Relaxed structures: Cmc21 Si2N2O(110) on Pnma Sr3SiO(010)

2 cells of Si2N2O(110) on 1 of Sr3SiO(010), with [1-1-2] along [100]; the film is strained by +3.7% and −3.6% in the plane and +0.5% along its normal. The learned potential PET-MAD placed the film on the substrate, for up to three pairs of terminations. DFT then relaxed up to 6 Å on each side of the interface, with the rest of the substrate held and the rest of the film rigid, and the same atoms of each slab alone.

The interface (32 N, 26 O, 42 Si and 30 Sr atoms), relaxed in r2SCAN+rVV10:
130
Lattice="7.1072 0 0 0 7.1204 0 0 0 57.6" pbc="T T F"
O 3.628 3.911 7.111
Sr 5.492 5.003 7.311
Sr 2.027 5.37 7.363
Sr 3.47 2.804 9.152
Sr 7.014 0.597 9.423
Si 0.224 3.663 9.487
Si 3.832 6.901 9.455
Sr 5.518 5.107 11.58
Sr 1.991 5.497 11.566
O 0.019 0.048 11.895
O 3.568 3.507 11.962
Sr 5.12 1.578 12.239
Sr 1.601 1.992 12.243
Si 3.437 0.025 14.438
Si 6.99 3.535 14.438
Sr 3.598 3.958 14.438
Sr 0.044 6.723 14.438
Sr 5.154 1.602 16.663
Sr 1.6 1.958 16.663
O 0 0 16.953
O 3.554 3.56 16.953
Sr 5.507 5.162 17.243
Sr 1.954 5.519 17.243
Sr 7.063 0.398 19.467
Sr 3.509 3.163 19.467
Si 0.117 3.585 19.467
Si 3.671 7.096 19.467
Sr 5.507 5.162 21.691
Sr 1.954 5.519 21.691
O 0 0 21.981
O 3.554 3.56 21.981
Sr 5.154 1.602 22.271
Sr 1.6 1.958 22.271
Si 3.437 0.025 24.495
Si 6.99 3.535 24.495
Sr 3.598 3.958 24.495
Sr 0.044 6.723 24.495
Sr 1.738 1.809 26.819
Sr 5.293 1.757 26.865
O 3.536 3.592 26.966
O 7.094 7.093 26.979
Sr 5.335 5.322 27.242
Sr 1.785 5.363 27.202
Si 3.547 0.078 29.197
Si 0.027 3.498 29.207
Sr 0.047 0.232 29.845
Sr 3.425 3.306 29.837
O 4.117 3.983 31.939
Sr 3.46 6.692 32.382
Sr 6.743 3.681 32.46
Si 0.076 6.968 33.154
N 2.251 2.424 33.3
Si 3.621 3.385 33.358
N 5.83 5.935 33.415
O 1.425 6.083 33.812
O 4.955 2.525 33.884
N 7.096 1.173 34.38
N 3.534 4.741 34.469
Si 1.379 2.17 34.714
Si 4.958 5.72 34.834
Si 5.561 1.524 35.055
Si 1.961 5.127 35.053
N 4.439 0.206 35.315
N 0.86 3.779 35.278
O 2.203 1.576 35.995
O 5.733 5.102 36.117
Si 3.15 0.357 36.476
N 5.803 2.398 36.528
Si 6.728 3.882 36.495
N 2.204 5.999 36.528
N 3.865 0.79 37.992
N 0.336 4.325 38.004
Si 5.328 1.741 38.055
Si 1.776 5.305 38.056
O 6.55 0.842 38.608
O 2.997 4.402 38.608
N 5.179 3.057 39.163
N 1.625 6.617 39.163
Si 2.978 0.544 39.462
Si 6.532 4.105 39.462
Si 3.619 3.465 39.767
Si 0.065 7.025 39.767
N 2.575 2.108 40.066
N 6.128 5.668 40.066
O 0.354 3.481 40.627
O 3.908 7.041 40.627
N 0.308 0.805 41.228
Si 1.261 2.264 41.172
N 3.861 4.365 41.228
Si 4.814 5.824 41.172
Si 6.92 0.153 42.75
N 1.913 2.751 42.696
Si 3.366 3.713 42.75
N 5.467 6.312 42.696
O 4.583 2.813 43.301
O 1.03 6.373 43.301
N 6.765 1.467 43.856
N 3.212 5.027 43.856
Si 1.012 2.515 44.155
Si 4.565 6.075 44.155
Si 5.206 1.875 44.461
Si 1.652 5.435 44.461
N 4.161 0.518 44.759
N 0.608 4.078 44.759
O 1.941 1.891 45.321
O 5.494 5.452 45.321
Si 2.847 0.67 45.865
N 5.447 2.774 45.919
Si 6.4 4.231 45.865
N 1.893 6.334 45.919
N 3.518 1.137 47.393
Si 5.003 2.073 47.436
N 7.072 4.698 47.393
Si 1.449 5.633 47.436
O 6.213 1.097 47.876
O 2.66 4.658 47.876
N 4.863 3.371 48.575
N 1.31 6.931 48.575
Si 2.621 0.914 48.851
Si 6.175 4.474 48.851
Si 6.833 0.283 49.166
Si 3.279 3.843 49.166
N 2.204 2.484 49.418
N 5.758 6.044 49.418
O 3.635 0.439 50.063
Si 0.707 2.539 50.148
O 0.082 3.999 50.063
Si 4.261 6.099 50.148
N 6.977 1.228 50.524
N 3.423 4.788 50.524

The strained slab of Cmc21 Si2N2O(110) alone (32 N, 16 O and 32 Si atoms), relaxed in r2SCAN+rVV10:
80
Lattice="7.1072 0 0 0 7.1204 0 0 0 30.24" pbc="T T F"
N 2.34 2.326 6.547
N 5.894 5.886 6.547
Si 3.646 3.169 6.92
Si 0.093 6.729 6.92
O 5.104 2.541 7.018
O 1.55 6.101 7.018
N 0.036 1.11 7.644
N 3.589 4.67 7.644
Si 1.395 2.184 7.904
Si 4.949 5.745 7.904
Si 5.575 1.521 8.226
Si 2.022 5.082 8.226
N 4.473 0.21 8.495
N 0.92 3.77 8.495
O 2.199 1.56 9.198
O 5.752 5.12 9.198
Si 3.177 0.35 9.638
Si 6.731 3.91 9.638
N 5.8 2.419 9.683
N 2.247 5.979 9.683
N 3.876 0.793 11.159
Si 5.332 1.751 11.215
N 0.323 4.353 11.159
Si 1.778 5.311 11.215
O 6.552 0.85 11.767
O 2.998 4.411 11.767
N 5.18 3.065 12.321
N 1.627 6.625 12.321
Si 2.98 0.553 12.62
Si 6.534 4.113 12.62
Si 3.62 3.473 12.926
Si 0.067 7.033 12.926
N 2.576 2.116 13.224
N 6.13 5.676 13.224
O 0.356 3.489 13.786
O 3.909 7.049 13.786
Si 1.262 2.272 14.331
Si 4.816 5.832 14.331
N 0.309 0.813 14.387
N 3.863 4.373 14.387
Si 6.922 0.161 15.908
N 1.915 2.76 15.854
Si 3.368 3.722 15.908
N 5.469 6.32 15.854
O 4.585 2.821 16.46
O 1.032 6.381 16.46
N 6.767 1.475 17.014
N 3.213 5.035 17.014
Si 1.013 2.523 17.314
Si 4.567 6.083 17.314
Si 5.207 1.883 17.619
Si 1.654 5.444 17.619
N 4.163 0.526 17.917
N 0.609 4.086 17.917
O 1.943 1.9 18.479
O 5.496 5.46 18.479
Si 2.848 0.679 19.024
Si 6.402 4.239 19.024
N 5.449 2.782 19.077
N 1.895 6.342 19.077
N 3.52 1.146 20.552
Si 5.005 2.081 20.594
N 7.074 4.706 20.552
Si 1.451 5.641 20.594
O 6.215 1.106 21.035
O 2.661 4.666 21.035
N 4.865 3.379 21.734
N 1.311 6.939 21.734
Si 2.623 0.922 22.009
Si 6.177 4.482 22.009
Si 6.834 0.291 22.324
Si 3.281 3.851 22.324
N 2.206 2.492 22.577
N 5.76 6.053 22.577
O 3.637 0.447 23.222
O 0.083 4.007 23.222
Si 0.709 2.547 23.306
Si 4.262 6.107 23.306
N 6.979 1.237 23.683
N 3.425 4.797 23.683
